Relaxed surfaces of LaPd3 (Pm-3m)

Miller indices refer to the conventional cell with roughly a = 4.2 Å. A slab's termination, or an adsorbate's site, needn't be the most stable one. Unless it was free, the lattice is the bulk crystal's, which may come from another functional.

A (111) slab (4 La and 12 Pd atoms), relaxed in RPBE:
16
Lattice="6.0459 0 0 3.023 5.2359 0 0 0 23.0447" pbc="T T F"
La 0 0 7.696
Pd 3.023 0.027 7.933
Pd 1.534 2.605 7.933
Pd 4.511 2.605 7.933
Pd 1.472 0.85 10.267
Pd 4.573 0.85 10.267
Pd 3.023 3.536 10.267
La 6.046 3.491 10.314
La 3.023 1.745 12.731
Pd 6.046 1.7 12.778
Pd 4.495 4.386 12.778
Pd 7.596 4.386 12.778
Pd 4.557 2.631 15.112
Pd 7.534 2.631 15.112
Pd 6.046 5.209 15.112
La 0 0 15.349

A (111) slab with H added as an adsorbate (1 H, 4 La and 12 Pd atoms), relaxed in RPBE with the first 8 atoms held:
17
Lattice="6.0459 0 0 3.023 5.2359 0 0 0 23.0447" pbc="T T F"
La 0 0 6.446
Pd 3.023 0.027 6.683
Pd 1.534 2.605 6.683
Pd 4.511 2.605 6.683
Pd 1.472 0.85 9.017
Pd 4.573 0.85 9.017
Pd 3.023 3.536 9.017
La 6.046 3.491 9.064
La 3.023 1.745 11.461
Pd 6.046 1.708 11.525
Pd 4.502 4.382 11.525
Pd 7.59 4.382 11.525
Pd 4.56 2.633 13.911
Pd 7.532 2.633 13.911
Pd 6.046 5.206 13.911
La 0 0 14.041
H 3.023 1.745 14.546

A (111) slab with H added as an adsorbate (1 H, 4 La and 12 Pd atoms), relaxed in RPBE with the first 8 atoms held:
17
Lattice="6.0459 0 0 3.023 5.2359 0 0 0 23.0447" pbc="T T F"
La 0 0 6.446
Pd 3.023 0.027 6.683
Pd 1.534 2.605 6.683
Pd 4.511 2.605 6.683
Pd 1.472 0.85 9.017
Pd 4.573 0.85 9.017
Pd 3.023 3.536 9.017
La 6.046 3.491 9.064
La 3.023 1.745 11.429
Pd 6.046 1.7 11.528
Pd 4.496 4.386 11.528
Pd 7.596 4.386 11.528
Pd 3.023 0.041 13.95
Pd 1.547 2.598 13.95
Pd 4.499 2.598 13.95
La 0 0 14.099
H 6.046 3.491 14.359

A (111) slab with S added as an adsorbate (4 La, 12 Pd and 1 S atoms), relaxed in RPBE with the first 8 atoms held:
17
Lattice="6.0459 0 0 3.023 5.2359 0 0 0 23.0447" pbc="T T F"
La 0 0 6.446
Pd 3.023 0.027 6.683
Pd 1.534 2.605 6.683
Pd 4.511 2.605 6.683
Pd 1.472 0.85 9.017
Pd 4.573 0.85 9.017
Pd 3.023 3.536 9.017
La 6.046 3.491 9.064
La 3.023 1.746 11.453
Pd 6.046 1.699 11.528
Pd 4.493 4.388 11.528
Pd 7.598 4.388 11.528
Pd 4.656 2.689 13.866
Pd 7.437 2.69 13.866
Pd 6.046 5.099 13.867
La 6.046 0.003 14.147
S 3.023 1.748 15.299
